Relaxed point defects in CsCuPtSe5 (P21/m)

Each is one defect in a periodic cell, named by the atoms that it adds and removes. Nearby atoms may have rearranged, and its site needn't be the most stable one. Unless it was free, the lattice is the bulk crystal's, which may come from another functional.

Se in place of one Cs atom (Cs5Cu6Pt6Se31, charge -2, atomic moments summing to 0.6 μB), loosely relaxed in r2SCAN+rVV10:
48
Lattice="6.3679 7.3483 0.0003 4.3664 0 8.9986 8.3694 -7.3483 -8.998" pbc="T T T"
Cu 11.984 -1.834 -8.034
Se 13.113 0.035 -7.194
Se 8.862 -1.734 -5.637
Se 8.988 -5.788 -4.968
Cs 5.819 -1.945 -3.982
Cs 12.015 -1.878 -3.997
Se 13.325 1.701 -3.918
Se 12.25 -5.475 -3.462
Se 14.321 0.01 -1.965
Se 14.409 -3.621 -1.862
Se 7.947 3.713 -1.85
Se 8.014 -3.606 -1.679
Se 8.022 -0.013 -1.729
Se 3.197 -1.865 -1.402
Se 16.026 -1.885 -1.349
Se 11.609 1.974 -1.286
Se 11.583 -5.498 -1.204
Se 9.591 -1.793 -1.24
Se 5.163 1.796 -1.158
Cu 9.235 1.898 -1.013
Cu 15.484 1.788 -0.939
Pt 12.728 -3.638 -0.05
Pt 12.708 0.094 -0.093
Pt 6.32 3.641 -0.005
Pt 6.331 -0.001 0.071
Pt 12.695 3.726 0.109
Cu 9.947 5.504 0.93
Cu 9.953 -1.833 1.087
Se 13.856 -1.751 1.079
Se 7.466 5.479 1.141
Se 7.482 -1.818 1.308
Se 3.027 1.824 1.427
Se 15.916 1.834 1.374
Se 9.439 1.854 1.379
Se 11.15 -3.709 1.833
Se 4.628 0.049 1.847
Se 11.08 0.112 1.81
Se 4.68 3.601 1.851
Se 10.996 3.637 1.896
Se 6.791 5.434 3.393
Se 6.887 -1.838 3.603
Cs 6.997 1.802 4.01
Cs 13.49 1.865 4.083
Cs 9.955 5.617 4.967
Se 10.174 1.826 5.555
Se 5.991 -0.053 7.111
Cu 7.04 1.814 8.105
Pt 10.711 7.334 8.949

Se in place of one Cu atom (Cs6Cu5Pt6Se31, charge +1), relaxed in r2SCAN+rVV10:
48
Lattice="6.3679 7.3483 0.0003 4.3664 0 8.9986 8.3694 -7.3483 -8.998" pbc="T T T"
Cu 12.081 -1.777 -7.963
Se 13.336 -0.032 -6.965
Se 8.82 -1.805 -5.456
Cs 9.215 -5.518 -5.061
Cs 12.044 -1.82 -4.055
Se 12.191 1.954 -3.398
Se 12.441 -5.386 -3.247
Se 7.456 -3.506 -2.096
Se 7.887 -0.085 -1.985
Se 8.044 3.739 -1.852
Se 14.407 -3.477 -1.799
Se 14.257 0.002 -1.757
Se 9.132 -5.192 -1.589
Se 9.429 -1.932 -1.499
Se 3.331 -1.896 -1.319
Se 16.037 -1.655 -1.254
Se 11.388 1.749 -1.161
Se 5.227 1.903 -1.232
Se 11.847 -5.559 -0.97
Cu 8.89 1.752 -0.902
Pt 6.31 0.003 -0.093
Pt 12.482 3.673 -0.077
Pt 12.665 -0.013 0.023
Pt 6.412 3.668 0
Pt 12.843 -3.622 0.116
Pt 0.199 -0.07 0.145
Cu 10.013 -1.966 0.785
Se 7.418 -1.898 1.04
Cu 10.056 5.456 0.998
Se 13.918 -1.747 1.302
Se 3.161 1.863 1.308
Se 7.623 5.389 1.276
Se 9.406 1.752 1.378
Se 16.141 1.687 1.528
Se 10.988 -0.042 1.802
Se 4.73 0.069 1.799
Se 4.762 3.612 1.832
Se 11.148 -3.727 1.913
Se 11.043 3.528 1.924
Se 6.707 -1.944 3.286
Se 6.965 5.348 3.543
Cs 13.427 1.786 3.931
Cs 7.055 1.742 4.062
Cs 9.825 -1.641 4.753
Cs 10.115 5.621 5.061
Se 10.307 1.921 5.519
Se 6.13 -0.083 7.237
Cu 7.151 1.917 7.977

Se in place of one Cu atom (Cs6Cu5Pt6Se31, charge +3), loosely relaxed in r2SCAN+rVV10:
48
Lattice="6.3679 7.3483 0.0003 4.3664 0 8.9986 8.3694 -7.3483 -8.998" pbc="T T T"
Cu 12.124 -1.784 -8.07
Se 13.378 -0.103 -6.976
Se 8.749 -1.833 -5.615
Cs 9.205 -5.487 -4.902
Cs 11.978 -1.967 -4.139
Cs 5.532 -1.694 -4.15
Se 12.346 1.896 -3.447
Se 12.308 -5.491 -3.193
Se 7.892 -3.439 -2.095
Se 14.342 -0.237 -2.012
Se 7.942 -0.038 -1.928
Se 7.978 3.734 -1.912
Se 14.34 -3.65 -1.828
Se 9.587 -1.8 -1.467
Se 3.249 -1.868 -1.444
Se 15.992 -1.85 -1.374
Se 11.437 1.846 -1.268
Se 5.199 1.837 -1.234
Se 11.603 -5.532 -0.952
Cu 8.919 1.843 -0.894
Se 14.465 1.886 -0.214
Pt 6.362 -3.629 -0.066
Pt 6.341 -0.019 -0.076
Pt 12.759 0.021 -0.037
Pt 6.387 3.629 -0.044
Pt 12.793 -3.639 0.067
Pt 0.131 -0.035 0.064
Cu 3.765 -1.895 0.833
Cu 10.161 -1.823 0.803
Se 7.567 -1.802 1.107
Se 7.637 5.405 1.127
Se 13.978 -1.787 1.188
Se 3.145 1.81 1.323
Se 9.53 1.855 1.362
Se 16.101 1.806 1.741
Se 4.732 0.042 1.792
Se 11.133 0.087 1.802
Se 4.732 3.583 1.765
Se 11.2 3.625 1.856
Se 11.227 -3.603 1.96
Se 6.777 -1.927 3.303
Se 6.807 5.59 3.349
Cs 7.023 1.842 4.013
Cs 13.454 1.801 4.091
Cs 10.025 5.573 4.932
Se 10.274 1.877 5.524
Se 6.005 -0.071 7.138
Cu 7.114 1.806 8.003

Se in place of one Cu atom (Cs6Cu5Pt6Se31, charge -1), relaxed in r2SCAN+rVV10:
48
Lattice="6.3679 7.3483 0.0003 4.3664 0 8.9986 8.3694 -7.3483 -8.998" pbc="T T T"
Pt 8.4 -7.325 -8.93
Cu 11.96 -1.749 -8.097
Se 13.047 0.118 -7.148
Se 8.77 -1.667 -5.476
Cs 9.006 -5.387 -5.19
Cs 11.884 -2.235 -4.239
Cs 5.834 -2.056 -3.77
Se 12.283 -5.626 -3.376
Se 12.135 1.448 -3.373
Se 13.703 -0.513 -1.963
Se 8.025 0.12 -1.862
Se 15.422 1.058 -1.914
Se 14.372 -3.765 -1.772
Se 8.048 3.792 -1.841
Se 8.409 -3.771 -1.585
Se 15.764 -1.826 -1.392
Se 9.662 -1.551 -1.411
Se 3.252 -1.793 -1.313
Se 5.252 1.896 -1.226
Se 11.662 -5.474 -1.08
Se 11.586 1.89 -1.103
Cu 9.111 1.953 -0.869
Pt 6.522 -3.687 0.02
Pt 6.4 0.065 -0.016
Pt 6.388 3.727 -0.026
Pt 12.77 -3.664 0.087
Pt 12.519 -0.055 0.093
Cu 10.096 -1.648 0.901
Cu 3.626 -1.769 1.01
Se 7.597 -1.763 1.141
Se 15.951 1.921 1.206
Se 7.526 5.528 1.248
Se 13.839 -1.783 1.267
Se 3.181 1.85 1.345
Se 9.509 1.999 1.439
Se 11.028 -3.622 1.849
Se 4.777 0.096 1.848
Se 4.72 3.694 1.757
Se 11.183 3.727 1.822
Se 11.03 0.178 2.068
Se 7.004 -1.771 3.448
Se 6.846 5.527 3.517
Cs 7.02 1.86 4.042
Cs 13.481 1.952 3.96
Cs 10.058 5.542 4.998
Se 10.222 1.891 5.491
Se 6.01 -0.054 7.187
Cu 7.202 1.766 8.035

Se in place of one Cu atom (Cs6Cu5Pt6Se31, charge -3), loosely relaxed in r2SCAN+rVV10:
48
Lattice="6.3679 7.3483 0.0003 4.3664 0 8.9986 8.3694 -7.3483 -8.998" pbc="T T T"
Cu 11.987 -1.845 -8.063
Se 13.111 -0.021 -7.1
Se 8.847 -1.98 -5.5
Cs 8.947 -5.636 -4.956
Cs 5.596 -1.705 -4.176
Cs 12.079 -2.071 -4.099
Se 12.304 -5.649 -3.468
Se 12.091 1.774 -3.356
Se 14.12 -0.184 -1.853
Se 8.054 0.136 -1.945
Se 14.478 -3.713 -1.832
Se 8.128 3.773 -1.791
Se 9.162 -4.451 -1.676
Se 7.356 -3.061 -1.659
Se 9.987 -1.171 -1.624
Se 15.864 -1.74 -1.384
Se 3.392 -1.872 -1.22
Se 5.278 1.9 -1.22
Se 11.761 -5.674 -1.142
Se 11.423 1.759 -1.069
Cu 8.929 1.898 -0.679
Pt 6.418 0.032 -0.091
Pt 12.832 -3.77 -0.007
Pt 6.45 3.665 0.035
Pt 12.649 -0.055 0.088
Pt 12.334 3.627 0.141
Pt 6.506 7.244 0.123
Cu 10.023 -1.89 0.638
Se 15.949 1.73 0.829
Se 7.475 -1.932 0.954
Cu 10.077 5.436 1.108
Se 13.855 -1.885 1.214
Se 7.611 5.419 1.339
Se 3.221 1.779 1.401
Se 10.985 -3.821 1.625
Se 9.375 1.697 1.571
Se 4.754 3.615 1.813
Se 10.991 -0.065 1.907
Se 4.861 -0.002 1.873
Se 10.95 3.526 2.181
Se 6.873 -1.855 3.403
Se 7.019 5.35 3.624
Cs 13.535 1.725 3.76
Cs 7.021 1.745 4.115
Cs 10.188 5.566 5.117
Se 10.235 2.014 5.488
Se 6.157 -0.091 7.289
Cu 7.222 1.816 8.083

Se in place of one Cu atom (Cs6Cu5Pt6Se31, charge +2, atomic moments summing to 0.8 μB), loosely relaxed in r2SCAN+rVV10:
48
Lattice="6.3679 7.3483 0.0003 4.3664 0 8.9986 8.3694 -7.3483 -8.998" pbc="T T T"
Cu 12.135 -1.772 -8.099
Se 13.393 -0.111 -6.966
Se 8.804 -1.805 -5.612
Cs 9.18 -5.491 -4.887
Cs 5.565 -1.649 -4.153
Cs 12.014 -1.998 -4.112
Se 12.262 1.882 -3.497
Se 12.261 -5.521 -3.181
Se 7.833 -3.467 -2.133
Se 14.31 -0.199 -2.034
Se 7.972 -0.014 -1.913
Se 7.99 3.745 -1.916
Se 14.367 -3.649 -1.816
Se 3.26 -1.862 -1.453
Se 9.534 -1.851 -1.537
Se 15.963 -1.807 -1.414
Se 11.47 1.841 -1.289
Se 5.197 1.84 -1.24
Se 11.61 -5.535 -0.918
Cu 8.972 1.862 -0.938
Pt 6.369 -3.645 -0.085
Pt 6.345 -0.009 -0.081
Pt 6.387 3.628 -0.052
Pt 12.78 0.038 -0.048
Se 14.476 1.888 0.048
Pt 12.82 -3.642 0.08
Pt 0.142 -0.043 0.079
Cu 10.147 -1.851 0.744
Cu 3.767 -1.893 0.826
Se 7.563 -1.803 1.086
Se 7.644 5.389 1.129
Se 14 -1.775 1.178
Se 3.141 1.802 1.321
Se 9.513 1.857 1.332
Se 4.734 0.034 1.79
Se 11.09 0.067 1.753
Se 4.723 3.589 1.751
Se 11.172 3.61 1.842
Se 16.133 1.803 1.917
Se 11.25 -3.577 1.963
Se 6.816 -1.93 3.303
Se 6.857 5.545 3.367
Cs 6.977 1.825 4.015
Cs 13.373 1.812 4.067
Cs 10.058 5.575 4.938
Se 10.225 1.915 5.505
Se 6.016 -0.068 7.146
Cu 7.118 1.811 8.002

Se in place of one Cu atom (Cs6Cu5Pt6Se31, charge -2, atomic moments summing to 0.7 μB), loosely relaxed in r2SCAN+rVV10:
48
Lattice="6.3679 7.3483 0.0003 4.3664 0 8.9986 8.3694 -7.3483 -8.998" pbc="T T T"
Pt 8.425 -7.312 -8.929
Cu 12.009 -1.761 -8.105
Se 13.078 0.117 -7.149
Se 8.802 -1.679 -5.52
Cs 8.962 -5.409 -5.075
Cs 11.896 -2.176 -4.256
Cs 5.867 -1.968 -3.772
Se 11.963 1.715 -3.46
Se 12.254 -5.595 -3.381
Se 13.57 -0.517 -1.932
Se 8.048 0.119 -1.853
Se 14.472 -3.709 -1.774
Se 15.28 1.018 -1.776
Se 8.014 3.803 -1.837
Se 8.331 -3.947 -1.616
Se 9.696 -1.541 -1.489
Se 16.128 -2.033 -1.418
Se 3.249 -1.798 -1.326
Se 5.253 1.874 -1.179
Se 11.693 -5.452 -1.075
Se 11.504 1.909 -1.146
Cu 9.081 1.976 -0.864
Pt 6.468 -3.723 0.004
Pt 6.411 0.024 -0.022
Pt 6.396 3.711 0.017
Pt 12.836 -3.64 0.064
Pt 12.411 -0.041 0.093
Cu 10.132 -1.687 0.825
Cu 3.614 -1.764 1.002
Se 7.627 -1.823 1.094
Se 13.86 -1.722 1.21
Se 16.001 1.946 1.243
Se 7.529 5.53 1.257
Se 3.192 1.838 1.404
Se 9.442 2.017 1.453
Se 11.105 -3.605 1.847
Se 4.742 3.673 1.822
Se 11.145 3.725 1.814
Se 4.802 0.065 1.862
Se 10.928 0.171 2.073
Se 7.063 -1.79 3.421
Se 6.884 5.522 3.537
Cs 13.377 1.927 3.892
Cs 7.016 1.844 4.071
Cs 10.128 5.553 4.935
Se 10.196 1.915 5.532
Se 6.031 -0.036 7.193
Cu 7.185 1.779 8.097

Se in place of one Pt atom (Cs6Cu6Pt5Se31, charge -2), relaxed in r2SCAN+rVV10:
48
Lattice="6.3679 7.3483 0.0003 4.3664 0 8.9986 8.3694 -7.3483 -8.998" pbc="T T T"
Cu 11.944 -1.738 -7.948
Se 12.059 0.17 -6.596
Se 8.769 -2.025 -5.557
Cs 8.856 -5.726 -5.32
Cs 5.664 -1.746 -4.045
Cs 12.008 -1.883 -3.937
Se 12.134 -5.389 -3.729
Se 12.227 1.799 -3.414
Se 7.976 -3.638 -1.887
Se 8.004 -0.019 -1.865
Se 14.389 -3.705 -1.838
Se 14.354 -0.133 -1.842
Se 8.164 3.757 -1.678
Se 11.568 -5.52 -1.409
Se 9.555 -1.832 -1.411
Se 15.953 -1.87 -1.279
Cu 9.192 -5.564 -1.189
Se 3.578 -1.999 -1.214
Se 5.316 1.976 -1.168
Se 11.617 1.813 -1.137
Cu 9.171 1.782 -0.917
Pt 12.618 -3.703 -0.123
Pt 6.372 -3.672 -0.001
Pt 12.726 -0.056 0.014
Pt 6.379 0.073 -0.014
Se 0.077 -0.008 0.057
Pt 6.48 3.71 0.115
Cu 9.929 -1.774 0.921
Se 7.486 -1.802 1.134
Se 13.773 -1.97 1.165
Se 15.53 1.998 1.194
Cu 9.949 5.566 1.163
Se 3.143 1.882 1.283
Se 9.549 1.842 1.412
Se 7.57 5.508 1.4
Se 10.937 -3.754 1.671
Se 4.748 0.147 1.84
Se 4.716 3.71 1.838
Se 11.099 0.027 1.864
Se 11.139 3.639 1.886
Se 6.877 -1.782 3.412
Se 6.975 5.415 3.721
Cs 7.096 1.908 3.931
Cs 13.449 1.75 4.037
Cs 10.253 5.75 5.33
Se 10.336 2.04 5.558
Se 7.065 -0.173 6.568
Cu 7.124 1.719 7.954

Se in place of one Pt atom (Cs6Cu6Pt5Se31, charge -1, atomic moments summing to 0.7 μB), relaxed in r2SCAN+rVV10:
48
Lattice="6.3679 7.3483 0.0003 4.3664 0 8.9986 8.3694 -7.3483 -8.998" pbc="T T T"
Cu 11.911 -1.8 -7.937
Se 12.612 0.098 -6.774
Se 8.811 -1.892 -5.523
Cs 9.015 -5.553 -5.091
Cs 5.668 -1.784 -4.036
Cs 12.005 -1.912 -3.935
Se 12.287 -5.502 -3.574
Se 12.254 1.79 -3.438
Se 7.984 -3.615 -1.861
Se 8.013 -0.047 -1.855
Se 14.395 -3.638 -1.82
Se 14.376 -0.085 -1.834
Se 8.097 3.741 -1.773
Se 9.58 -1.837 -1.378
Se 11.54 -5.404 -1.33
Se 3.422 -1.922 -1.305
Se 15.965 -1.837 -1.283
Se 11.6 1.831 -1.17
Se 5.283 1.887 -1.191
Cu 9.14 -5.513 -1.067
Cu 9.134 1.807 -0.95
Pt 12.664 -3.637 -0.061
Pt 6.371 -3.676 -0.001
Pt 6.377 0.012 -0.014
Pt 12.732 -0.014 0.007
Pt 6.439 3.656 0.052
Cu 9.972 -1.807 0.945
Cu 9.976 5.512 1.061
Se 13.816 -1.881 1.201
Se 7.509 -1.831 1.166
Se 3.148 1.84 1.303
Se 15.697 1.914 1.298
Se 7.576 5.417 1.318
Se 9.528 1.836 1.371
Se 11.011 -3.74 1.768
Se 11.095 0.048 1.848
Se 4.741 0.082 1.835
Se 4.711 3.652 1.815
Se 11.126 3.612 1.86
Se 6.857 -1.778 3.435
Se 6.819 5.533 3.558
Cs 7.11 1.937 3.933
Cs 13.439 1.804 4.029
Cs 10.089 5.574 5.095
Se 10.296 1.907 5.535
Se 6.544 -0.095 6.752
Cu 7.141 1.806 7.977
Se 4.38 0.004 8.987

Se in place of one Pt atom (Cs6Cu6Pt5Se31, charge +1, atomic moments summing to 0.8 μB), relaxed in r2SCAN+rVV10:
48
Lattice="6.3679 7.3483 0.0003 4.3664 0 8.9986 8.3694 -7.3483 -8.998" pbc="T T T"
Cu 11.928 -1.881 -7.995
Se 12.867 0.042 -7.047
Se 8.827 -1.899 -5.53
Cs 9.015 -5.55 -5.053
Cs 5.661 -1.765 -4.058
Cs 12.05 -1.824 -4.005
Se 12.206 -5.471 -3.466
Se 12.283 1.882 -3.407
Se 7.96 -3.594 -1.885
Se 8.031 -0.046 -1.861
Se 14.378 -3.597 -1.812
Se 14.351 -0.05 -1.818
Se 8.057 3.728 -1.846
Se 3.323 -1.878 -1.354
Se 9.593 -1.83 -1.385
Se 11.472 -5.31 -1.272
Se 15.948 -1.814 -1.337
Se 11.584 1.832 -1.158
Se 5.262 1.861 -1.214
Cu 9.057 -5.459 -0.972
Cu 9.1 1.829 -0.933
Pt 6.369 -3.67 -0.001
Pt 12.666 -3.604 -0.028
Pt 6.394 0.013 -0.026
Pt 12.713 -0.007 0.024
Pt 6.444 3.611 0.024
Cu 10.005 -1.823 0.931
Cu 10.051 5.466 0.973
Se 13.849 -1.854 1.211
Se 7.524 -1.825 1.156
Se 3.163 1.822 1.336
Se 7.634 5.319 1.268
Se 9.515 1.837 1.382
Se 15.788 1.885 1.355
Se 11.054 -3.72 1.842
Se 4.758 0.057 1.818
Se 4.736 3.602 1.811
Se 11.076 0.052 1.858
Se 11.147 3.602 1.884
Se 6.826 -1.874 3.405
Se 6.904 5.48 3.464
Cs 7.062 1.833 4.003
Cs 13.45 1.772 4.054
Cs 10.095 5.559 5.051
Se 10.285 1.908 5.528
Se 6.243 -0.037 7.044
Cu 7.184 1.882 7.994
Se 4.369 0.004 8.996
